Relaxed point defects in Ca5Al6O14 (Cmc21)

Each is one defect in a periodic cell, named by the atoms that it adds and removes. Nearby atoms may have rearranged, and its site needn't be the most stable one. Unless it was free, the lattice is the bulk crystal's, which may come from another functional.

Al in place of one O atom (Al25Ca20O55, charge +5), loosely relaxed in r2SCAN:
100
Lattice="0 -10.9775 0 11.2647 0 0 5.6324 -5.4888 10.2839" pbc="T T T"
Ca 0.118 -10.65 0.146
Ca 4.144 -9.129 0.072
Ca 5.673 -5.656 0.146
Ca 1.503 -7.444 0.467
Ca 9.716 -7.373 0.468
Ca 7.369 -1.65 0.505
Ca 3.841 -1.362 0.754
O 5.451 -3.033 0.904
O 5.661 -10.764 1.026
O 11.257 -5.5 1.075
O 11.257 -8.801 1.446
O 7.906 -5.751 1.449
O 3.298 -5.648 1.618
O 2.241 -11.151 1.719
O 8.737 -11.189 1.655
O 5.556 -7.286 1.729
O 8.715 -3.007 1.653
O 2.438 -2.939 1.652
O 11.187 -1.565 1.699
O 8.155 -8.46 1.75
O 3.016 -8.402 1.863
Al 7.185 -7.135 2.386
Al 1.478 -1.648 2.422
Al 9.608 -1.622 2.365
Al 3.976 -7.073 2.492
Al 8.272 -4.448 2.596
Al 2.869 -4.301 2.694
Al 5.579 -3.153 2.747
Al 5.696 -10.771 2.788
Al 2.63 -9.841 2.797
Al 8.58 -9.83 2.786
Al 11.244 -5.418 2.825
Al 11.287 -8.732 3.172
O 5.751 -12.473 3.285
O 9.705 -4.853 3.535
O 6.844 -4.084 3.503
O 4.169 -10.292 3.568
O 11.282 -7.029 3.556
O 12.696 -4.739 3.604
O 7.078 -10.134 3.676
O 4.188 -3.741 3.697
O 9.85 -9.417 3.929
O 12.696 -9.428 4.012
O 9.477 -12.584 4.09
O 13.019 -12.638 4.14
O 7.302 -6.981 4.125
O 3.897 -7.041 4.222
Ca 3.934 -12.363 4.815
Ca 9.472 -6.827 4.912
Ca 7.448 -12.079 5.041
Ca 12.995 -6.678 5.023
Ca 5.532 -5.505 5.011
Ca 11.277 -11.325 5.107
Ca 9.767 -3.443 5.358
Ca 3.857 -9.18 5.524
Ca 6.834 -8.766 5.472
Ca 12.996 -3.558 5.595
O 11.267 -5.455 6.084
O 5.598 -10.808 6.222
O 11.352 -13.224 6.434
O 8.955 -10.992 6.627
O 5.285 -7.44 6.748
O 8.156 -13.584 6.801
O 14.695 -13.416 6.804
O 13.613 -10.693 6.849
O 8.574 -8.091 6.775
O 13.761 -7.891 6.838
O 14.554 -5.179 6.767
O 5.888 -4.313 7.1
O 11.162 -9.059 7.18
Al 9.488 -9.515 7.287
O 8.811 -5.26 7.297
Al 14.967 -6.751 7.395
Al 12.865 -9.244 7.467
Al 4.235 -14.835 7.579
Al 7.491 -14.946 7.718
Al 10.658 -5.364 7.673
Al 14.088 -12.099 7.835
Al 8.602 -12.232 7.852
Al 5.691 -10.986 7.971
Al 8.53 -6.866 8.015
Al 11.361 -13.311 8.134
Al 5.745 -7.691 8.47
O 11.309 -15.041 8.635
O 7.153 -11.707 8.713
O 15.469 -11.56 8.784
O 5.786 -9.386 8.758
O 10.27 -6.832 8.762
O 12.784 -12.64 8.938
O 9.955 -12.602 8.956
O 9.521 -9.506 9.084
O 7.22 -6.991 9.113
O 15.466 -7.028 9.079
O 12.699 -8.984 9.224
Al 10.967 -8.525 9.189
O 15.246 -14.737 9.299
O 7.663 -14.766 9.434
Ca 13.172 -14.989 10.114
Ca 7.513 -9.826 10.208
Ca 15.211 -9.654 10.154

Al in place of one O atom (Al25Ca20O55, charge -1), loosely relaxed in r2SCAN:
100
Lattice="0 -10.9775 0 11.2647 0 0 5.6324 -5.4888 10.2839" pbc="T T T"
Ca 11.11 -10.689 0.011
Ca 1.692 -4.222 0.012
Ca 9.515 -7.481 0.437
Ca 7.305 -2.006 0.38
Ca 1.448 -7.469 0.522
Ca 4.091 -1.969 0.459
O 5.812 -11.165 1.023
O 11.234 -5.515 1.135
O 11.012 -8.786 1.335
O 5.697 -3.329 1.325
O 2.803 -11.215 1.515
O 3.316 -8.416 1.525
O 8.906 -11.18 1.571
O 7.837 -8.537 1.644
O 8.185 -5.753 1.606
O 2.957 -5.698 1.606
O 5.597 -6.66 1.719
O 8.903 -3.032 1.696
O 11.339 -1.454 1.719
O 2.468 -2.92 1.827
Al 4 -6.974 2.307
Al 7.162 -7.038 2.348
Al 9.727 -1.597 2.375
Al 1.689 -1.39 2.353
Al 3.033 -9.78 2.622
Al 8.487 -9.843 2.657
Al 2.858 -4.367 2.75
Al 8.407 -4.393 2.727
Al 5.786 -11.031 2.751
Al 11.284 -5.501 2.87
Al 11.174 -8.919 3.088
Al 5.617 -3.306 3.054
O 4.584 -10.03 3.47
O 11.423 -7.153 3.514
O 5.524 -12.599 3.557
O 7.214 -10.507 3.642
O 9.815 -4.888 3.669
O 12.659 -4.703 3.682
O 9.526 -9.125 3.849
O 4.229 -4.087 3.785
O 7.088 -3.946 3.806
O 9.42 -12.703 4.099
O 13.037 -12.192 4.127
O 7.335 -7.091 4.082
O 3.848 -7.036 4.052
Al 12.811 -10.162 4.414
Ca 9.515 -6.911 4.894
Ca 7.313 -12.389 5.007
Ca 3.897 -11.903 5.068
Ca 13.063 -6.659 5.056
Ca 5.647 -5.75 5.108
Ca 10.56 -11.287 5.479
Ca 7.259 -9.067 5.48
Ca 4.083 -8.88 5.473
Ca 12.875 -3.373 5.511
Ca 9.644 -3.69 5.631
O 11.223 -5.481 6.225
O 5.732 -10.965 6.268
O 11.223 -13.23 6.494
O 5.707 -7.652 6.485
O 14.33 -5.188 6.698
O 14.519 -13.394 6.751
O 8.716 -10.721 6.816
O 8.851 -7.99 6.83
O 8.138 -5.222 6.79
O 8.069 -13.457 6.893
O 14.048 -10.682 6.94
O 13.733 -7.918 6.865
O 5.626 -4.057 6.863
O 11.233 -9.795 7.376
Al 15.274 -14.845 7.455
Al 12.941 -9.399 7.501
Al 7.204 -14.873 7.554
Al 9.585 -9.373 7.673
Al 8.373 -6.617 7.844
Al 14.165 -6.534 7.846
Al 8.488 -12.086 7.937
Al 14.111 -12.117 7.91
Al 5.665 -11.003 8.015
Al 11.253 -5.555 7.962
Al 11.279 -13.215 8.231
Al 5.645 -7.691 8.219
O 11.215 -14.907 8.701
O 5.597 -9.377 8.736
O 15.566 -11.787 8.847
O 9.832 -6.244 8.764
O 12.704 -6.191 8.753
O 12.752 -12.54 8.93
O 9.884 -12.419 8.927
O 7.083 -11.65 8.874
O 15.51 -6.867 8.908
O 7.069 -6.974 8.951
O 15.042 -14.819 9.182
O 7.318 -14.807 9.29
O 13.151 -9.309 9.269
O 9.332 -9.296 9.379
Ca 9.395 -15.299 10.076
Ca 13.005 -15.289 10.102
Ca 11.289 -10.627 10.127
Ca 15.127 -9.845 10.19

Al in place of one O atom (Al25Ca20O55, charge -3), loosely relaxed in r2SCAN:
100
Lattice="0 -10.9775 0 11.2647 0 0 5.6324 -5.4888 10.2839" pbc="T T T"
Ca 1.751 -4.322 0.032
Ca 11.188 -10.719 0.082
Ca 4.08 -1.966 0.436
Ca 7.334 -1.943 0.38
Ca 9.559 -7.426 0.522
Ca 1.465 -7.481 0.557
O 5.845 -11.107 1.02
O 11.154 -5.5 1.107
O 5.756 -3.279 1.282
O 11.03 -8.802 1.366
O 2.853 -11.196 1.491
O 8.934 -11.163 1.588
O 3.312 -8.379 1.557
O 8.132 -5.716 1.618
O 2.422 -2.902 1.559
O 7.836 -8.513 1.673
O 5.549 -6.647 1.699
O 2.855 -5.627 1.696
O 8.927 -2.992 1.674
O 11.388 -1.473 1.793
Al 7.109 -7.014 2.345
Al 3.94 -6.876 2.348
Al 9.768 -1.577 2.403
Al 1.766 -1.395 2.499
Al 2.964 -9.775 2.66
Al 8.472 -9.845 2.683
Al 8.385 -4.33 2.703
Al 5.729 -11.022 2.754
Al 11.227 -5.45 2.844
Al 2.746 -4.066 2.878
Al 5.614 -3.316 3.006
Al 11.161 -8.861 3.141
O 5.454 -12.609 3.511
O 4.559 -9.992 3.471
O 11.181 -7.083 3.463
O 7.184 -10.536 3.634
O 4.341 -4.29 3.637
O 9.774 -4.814 3.656
O 12.607 -4.814 3.708
O 7.111 -3.836 3.801
O 9.484 -9.127 3.896
O 2.367 -2.413 3.9
O 9.377 -12.696 4.111
O 3.861 -7.065 4.093
O 7.272 -7.067 4.079
Al 12.713 -10.12 4.437
Ca 12.991 -6.864 4.894
Ca 9.416 -6.84 4.885
Ca 7.228 -12.449 4.978
Ca 3.732 -12 5.011
Ca 5.534 -5.757 5.103
Ca 10.522 -11.284 5.482
Ca 7.233 -9.094 5.479
Ca 4.05 -8.937 5.473
Ca 9.673 -3.639 5.593
Ca 12.886 -3.615 5.642
O 11.242 -5.465 6.238
O 5.728 -11.011 6.262
O 11.251 -13.224 6.483
O 5.674 -7.678 6.481
O 14.445 -5.186 6.727
O 14.497 -13.401 6.833
O 8.7 -10.684 6.82
O 8.838 -7.96 6.827
O 13.698 -7.896 6.844
O 8.181 -5.19 6.762
O 8.106 -13.438 6.875
O 5.668 -3.99 6.871
O 14.134 -10.614 7.04
O 11.236 -9.775 7.347
Al 15.329 -14.815 7.507
Al 12.941 -9.381 7.495
Al 7.253 -14.854 7.555
Al 9.59 -9.347 7.648
Al 8.38 -6.574 7.834
Al 14.182 -6.54 7.824
Al 8.494 -12.066 7.92
Al 14.125 -12.092 7.944
Al 5.663 -11.022 8.006
Al 11.263 -5.529 7.969
Al 11.296 -13.183 8.216
Al 5.648 -7.7 8.212
O 11.245 -14.875 8.704
O 5.655 -9.389 8.722
O 12.733 -6.143 8.74
O 9.841 -6.215 8.756
O 9.905 -12.372 8.895
O 15.582 -11.794 8.886
O 7.076 -11.702 8.859
O 7.033 -6.875 8.89
O 15.486 -6.939 8.93
O 12.749 -12.499 8.951
O 15.098 -14.823 9.232
O 7.381 -14.799 9.288
O 9.367 -9.294 9.347
O 13.122 -9.256 9.264
Ca 9.449 -15.277 10.147
Ca 13.044 -15.246 10.105
Ca 11.295 -10.592 10.138
Ca 15.139 -9.774 10.142

Al in place of one O atom (Al25Ca20O55, charge +2, atomic moments summing to 0.4 μB), loosely relaxed in r2SCAN:
100
Lattice="0 -10.9775 0 11.2647 0 0 5.6324 -5.4888 10.2839" pbc="T T T"
Ca 0.013 -10.727 0.009
Ca 9.742 -7.499 0.396
Ca 7.276 -2.012 0.383
Ca 4.067 -1.936 0.391
Ca 1.612 -7.474 0.493
O 5.641 -11.005 1.051
O 11.31 -5.652 1.131
O 5.671 -3.33 1.264
O 2.563 -11.182 1.511
O 11.336 -8.891 1.462
O 8.257 -5.783 1.53
O 8.743 -11.242 1.593
O 8.083 -8.521 1.64
O 3.119 -5.713 1.639
O 3.332 -8.472 1.662
O 5.699 -6.808 1.749
O 8.89 -3.069 1.661
O 2.452 -2.964 1.723
O 11.277 -1.371 1.885
Al 7.307 -7.076 2.339
Al 1.666 -1.515 2.329
Al 4.1 -7.023 2.369
Al 9.628 -1.62 2.37
Al 2.914 -9.861 2.621
Al 8.516 -9.869 2.69
Al 8.461 -4.458 2.681
Al 2.924 -4.338 2.728
Al 5.701 -10.968 2.785
Al 11.345 -5.543 2.872
Al 5.72 -3.331 2.984
Al 11.334 -8.881 3.19
O 5.777 -12.611 3.451
O 4.256 -10.363 3.649
O 7.086 -10.261 3.645
O 9.88 -4.894 3.637
O 11.484 -7.178 3.662
O 12.724 -4.708 3.651
O 7.105 -4.107 3.738
O 4.25 -3.903 3.791
O 9.786 -9.454 3.851
O 9.285 -12.7 4.082
O 13.27 -12.359 4.1
O 3.957 -7.103 4.108
O 7.507 -7.129 4.08
Al 12.927 -10.755 4.777
Ca 4.161 -12.521 5.011
Ca 7.305 -12.197 5.046
Ca 9.598 -6.794 5.021
Ca 13.225 -6.524 5.051
Ca 5.809 -5.715 5.138
Ca 10.284 -11.228 5.418
Ca 4.181 -8.943 5.52
Ca 7.258 -8.94 5.533
Ca 9.523 -3.621 5.55
Ca 12.702 -3.489 5.615
O 5.597 -10.97 6.235
O 11.239 -5.391 6.218
O 11.089 -13.133 6.435
O 13.659 -10.672 6.47
O 5.691 -7.624 6.512
O 8.009 -5.179 6.724
O 8.024 -13.391 6.838
O 14.341 -13.417 6.802
O 13.738 -7.945 6.771
O 14.326 -5.193 6.752
O 5.557 -3.853 6.794
O 8.636 -10.651 6.872
O 8.783 -7.892 6.866
O 11.166 -9.476 6.952
Al 7.145 -14.785 7.516
Al 15.23 -14.814 7.501
Al 12.806 -9.277 7.472
Al 9.57 -9.275 7.628
Al 13.927 -12.002 7.759
Al 8.422 -12.075 7.941
Al 14.154 -6.577 7.851
Al 8.306 -6.502 7.859
Al 5.601 -10.996 7.981
Al 11.261 -5.5 7.958
Al 11.185 -13.164 8.179
Al 5.633 -7.689 8.251
O 11.334 -14.845 8.673
O 15.364 -11.633 8.687
O 5.622 -9.383 8.728
O 12.671 -6.242 8.743
O 9.791 -6.121 8.736
O 12.556 -12.262 8.778
O 6.977 -11.705 8.846
O 15.462 -6.94 8.942
O 9.754 -12.511 8.979
O 7.03 -6.915 8.985
O 7.35 -14.793 9.245
O 15.125 -14.806 9.239
O 13.096 -9.352 9.169
O 9.427 -9.32 9.337
Ca 9.487 -15.19 10.066
Ca 13.066 -15.324 10.157
Ca 11.267 -10.713 10.226
Ca 7.378 -9.787 10.232
Ca 15.095 -9.84 10.155

Al in place of one O atom (Al25Ca20O55, charge +4, atomic moments summing to 0.4 μB), loosely relaxed in r2SCAN:
100
Lattice="0 -10.9775 0 11.2647 0 0 5.6324 -5.4888 10.2839" pbc="T T T"
Ca 5.723 -5.669 0.047
Ca 7.812 -1.702 0.087
Ca 0.17 -10.627 0.152
Ca 9.728 -7.472 0.469
Ca 1.533 -7.387 0.473
Ca 3.907 -1.242 0.928
O 5.468 -2.976 0.957
O 5.54 -10.586 1.097
O 11.303 -5.529 1.113
O 11.313 -8.77 1.444
O 8.046 -5.739 1.496
O 3.281 -5.622 1.566
O 8.769 -3.032 1.6
O 8.65 -11.231 1.652
O 2.2 -11.095 1.747
O 2.428 -2.905 1.655
O 11.147 -1.499 1.742
O 8.169 -8.466 1.801
O 3.113 -8.383 1.771
O 5.636 -7.134 1.757
Al 7.255 -7.09 2.429
Al 4.025 -7.03 2.441
Al 1.451 -1.616 2.431
Al 9.562 -1.633 2.404
Al 8.321 -4.401 2.635
Al 2.86 -4.298 2.68
Al 5.674 -10.717 2.834
Al 8.56 -9.876 2.792
Al 2.658 -9.753 2.778
Al 5.603 -3.109 2.779
Al 11.227 -5.434 2.861
Al 11.266 -8.729 3.18
O 5.65 -12.425 3.316
O 6.883 -4.024 3.518
O 4.14 -10.262 3.607
O 11.139 -7.036 3.598
O 9.746 -4.771 3.6
O 12.711 -4.795 3.606
O 7.074 -10.128 3.719
O 4.201 -3.762 3.665
O 9.92 -9.628 3.839
O 12.764 -9.252 3.983
O 9.397 -12.679 4.12
O 12.995 -12.641 4.141
O 3.904 -7.016 4.173
O 7.336 -6.973 4.171
Ca 3.865 -12.313 4.872
Ca 7.4 -12.11 5.046
Ca 12.979 -6.791 4.961
Ca 5.541 -5.503 5.015
Ca 11.181 -11.324 5.097
Ca 9.452 -6.664 5.088
Ca 3.899 -9.16 5.548
Ca 6.923 -8.777 5.539
Ca 9.697 -3.515 5.542
Ca 12.946 -3.584 5.576
O 5.61 -10.803 6.243
O 11.323 -5.555 6.218
O 11.321 -13.223 6.427
O 8.84 -10.95 6.629
O 11.21 -9.385 6.638
O 8.049 -13.54 6.817
O 14.597 -13.436 6.821
O 13.746 -10.685 6.833
O 8.657 -8.079 6.832
O 13.724 -7.925 6.826
O 5.247 -7.448 6.754
O 14.483 -5.2 6.752
O 8.463 -5.287 7.03
O 5.743 -4.234 7.045
Al 9.6 -9.521 7.223
Al 12.778 -9.311 7.346
Al 14.905 -6.764 7.378
Al 7.362 -14.959 7.638
Al 15.382 -14.852 7.595
Al 8.566 -12.207 7.841
Al 14.096 -12.085 7.847
Al 11.405 -5.64 7.938
Al 5.705 -10.992 7.983
Al 8.531 -6.748 7.983
Al 11.366 -13.299 8.125
Al 5.722 -7.696 8.467
O 11.364 -15.004 8.643
O 7.165 -11.666 8.76
O 15.514 -11.637 8.801
O 5.777 -9.392 8.781
O 9.924 -12.624 8.926
O 12.749 -12.536 8.925
O 10.205 -6.812 8.854
O 9.691 -9.56 9.019
O 12.527 -9.055 9.098
O 15.422 -7.06 9.069
O 7.205 -7 9.087
O 15.15 -14.795 9.324
O 7.543 -14.789 9.369
Al 10.923 -8.437 9.474
Ca 7.614 -9.756 10.14
Ca 13.066 -15.038 10.234
Ca 9.659 -14.693 10.176
Ca 15.331 -9.839 10.264

Al in place of one O atom (Al25Ca20O55, charge -2, atomic moments summing to 0.3 μB), loosely relaxed in r2SCAN:
100
Lattice="0 -10.9775 0 11.2647 0 0 5.6324 -5.4888 10.2839" pbc="T T T"
Ca 1.78 -4.352 0
Ca 11.173 -10.721 0.082
Ca 4.127 -1.979 0.426
Ca 7.365 -1.947 0.378
Ca 9.577 -7.436 0.483
Ca 1.479 -7.485 0.571
O 5.859 -11.12 1.023
O 11.167 -5.536 1.11
O 5.792 -3.284 1.284
O 11.052 -8.808 1.413
O 2.871 -11.212 1.539
O 2.448 -2.935 1.52
O 8.967 -11.157 1.588
O 3.32 -8.394 1.572
O 8.142 -5.71 1.616
O 7.872 -8.509 1.669
O 5.566 -6.672 1.714
O 2.879 -5.641 1.681
O 8.953 -2.988 1.673
O 11.416 -1.432 1.846
Al 7.135 -7.017 2.351
Al 3.956 -6.884 2.356
Al 9.781 -1.576 2.414
Al 1.815 -1.473 2.465
Al 3.07 -9.785 2.672
Al 8.495 -9.841 2.681
Al 8.399 -4.326 2.703
Al 5.773 -11.035 2.757
Al 11.229 -5.444 2.85
Al 2.776 -4.094 2.858
Al 5.643 -3.323 3.006
Al 11.13 -8.801 3.185
O 5.469 -12.616 3.513
O 4.627 -9.991 3.503
O 11.199 -7.059 3.526
O 7.221 -10.548 3.636
O 4.372 -4.314 3.619
O 9.785 -4.799 3.661
O 12.618 -4.796 3.693
O 7.134 -3.833 3.812
O 9.489 -9.133 3.921
O 2.421 -2.44 3.88
O 9.38 -12.692 4.117
O 3.848 -7.085 4.098
O 7.282 -7.068 4.086
Al 12.72 -10.22 4.311
Ca 9.402 -6.802 4.92
Ca 13.009 -6.771 4.918
Ca 7.239 -12.455 4.985
Ca 3.774 -12.025 5.009
Ca 5.549 -5.76 5.11
Ca 10.481 -11.286 5.489
Ca 7.221 -9.084 5.469
Ca 4.049 -8.939 5.485
Ca 9.647 -3.631 5.603
Ca 12.857 -3.585 5.632
O 11.229 -5.446 6.244
O 5.695 -10.996 6.264
O 11.228 -13.211 6.492
O 5.649 -7.683 6.484
O 14.413 -5.185 6.727
O 14.471 -13.395 6.83
O 8.681 -10.677 6.847
O 8.79 -7.949 6.838
O 13.673 -7.907 6.818
O 8.154 -5.187 6.765
O 8.09 -13.436 6.882
O 13.971 -10.629 6.9
O 5.645 -3.983 6.869
O 11.229 -9.643 7.177
Al 15.305 -14.81 7.504
Al 12.911 -9.35 7.534
Al 7.228 -14.847 7.561
Al 9.589 -9.323 7.629
Al 8.35 -6.563 7.847
Al 14.159 -6.548 7.815
Al 8.475 -12.07 7.932
Al 14.064 -12.059 7.901
Al 5.653 -11.017 8.007
Al 11.247 -5.526 7.975
Al 11.267 -13.186 8.227
Al 5.633 -7.701 8.218
O 11.237 -14.876 8.718
O 5.662 -9.388 8.732
O 12.713 -6.161 8.739
O 15.511 -11.724 8.843
O 9.819 -6.208 8.762
O 12.713 -12.469 8.938
O 9.877 -12.382 8.919
O 7.045 -11.724 8.865
O 15.451 -6.963 8.927
O 7.003 -6.859 8.905
O 15.102 -14.813 9.236
O 7.363 -14.801 9.299
O 9.419 -9.309 9.337
O 13.122 -9.295 9.271
Ca 9.433 -15.283 10.14
Ca 13.04 -15.251 10.111
Ca 11.296 -10.63 10.192
Ca 15.155 -9.781 10.165

Al in place of one Ca atom (Al25Ca19O56, charge +1), loosely relaxed in r2SCAN:
100
Lattice="0 -10.9775 0 11.2647 0 0 5.6324 -5.4888 10.2839" pbc="T T T"
Ca 5.675 -5.233 0.046
Al 1.571 -8.044 0.144
Ca 1.834 -4.507 0.055
Ca 4.043 -2.029 0.414
Ca 7.206 -1.977 0.425
Ca 9.658 -7.286 0.477
O 5.688 -11 1.085
O 11.109 -5.343 1.125
O 11.491 -8.554 1.178
O 2.938 -8.368 1.415
O 5.631 -3.305 1.4
O 2.534 -11.187 1.54
O 8.76 -11.232 1.546
O 8.028 -5.741 1.633
O 3.191 -5.601 1.61
O 8.101 -8.501 1.693
O 5.568 -7.087 1.713
O 2.426 -2.98 1.703
O 8.809 -3.007 1.712
O 11.262 -1.374 1.776
Al 3.925 -7.047 2.271
Al 7.178 -7.135 2.384
Al 9.643 -1.589 2.391
Al 1.627 -1.546 2.36
Al 2.749 -9.805 2.604
Al 8.544 -9.894 2.69
Al 8.325 -4.384 2.724
Al 5.677 -10.911 2.825
Al 11.214 -5.365 2.849
Al 2.892 -4.317 2.77
Al 11.342 -8.656 2.971
Al 5.62 -3.232 3.133
O 4.226 -10.142 3.508
O 11.208 -7.012 3.533
O 5.622 -12.509 3.589
O 9.973 -9.532 3.611
O 12.675 -4.722 3.641
O 7.121 -10.279 3.659
O 12.748 -9.394 3.715
O 9.766 -4.755 3.676
O 7.034 -3.984 3.851
O 4.18 -3.931 3.886
O 3.743 -7.137 4.007
O 9.484 -12.561 4.131
O 13.08 -12.542 4.098
O 7.344 -7.155 4.129
Ca 3.871 -12.13 5.041
Ca 9.424 -6.658 5.019
Ca 12.984 -6.63 5.009
Ca 7.406 -12.198 5.073
Ca 11.325 -11.222 5.076
Ca 5.557 -5.77 5.127
Ca 3.904 -8.958 5.473
Ca 7.158 -9.031 5.61
Ca 9.703 -3.479 5.572
Ca 12.894 -3.466 5.57
O 11.281 -5.425 6.226
O 5.68 -11.099 6.336
O 11.299 -13.121 6.492
O 5.527 -7.733 6.469
O 13.776 -10.708 6.717
O 8.23 -5.231 6.744
O 8.812 -7.982 6.846
O 13.594 -7.957 6.792
O 14.419 -5.266 6.761
O 8.07 -13.465 6.892
O 14.515 -13.432 6.857
O 11.184 -9.657 6.924
O 5.665 -4.136 6.94
O 8.528 -10.74 6.982
Al 7.278 -14.92 7.503
Al 15.313 -14.88 7.528
Al 12.81 -9.397 7.509
Al 9.587 -9.418 7.588
Al 14.156 -6.648 7.847
Al 14.035 -12.041 7.86
Al 8.41 -6.589 7.86
Al 8.506 -12.172 8.004
Al 11.309 -5.529 7.963
Al 5.706 -11.123 8.08
Al 11.316 -13.184 8.227
Al 5.676 -7.792 8.198
O 11.333 -14.884 8.693
O 5.874 -9.476 8.717
O 15.455 -11.625 8.818
O 9.864 -6.201 8.783
O 12.735 -6.198 8.784
O 15.454 -7.162 8.946
O 6.996 -6.839 8.86
O 9.885 -12.507 8.996
O 12.735 -12.448 8.953
O 7.046 -12.095 9.147
O 13.023 -9.338 9.241
O 15.193 -14.856 9.273
O 7.475 -14.835 9.278
O 9.47 -9.351 9.321
Ca 13.121 -15.253 10.146
Ca 15.167 -9.613 10.107
Ca 16.787 -16.34 10.234
Ca 9.663 -15.306 10.176
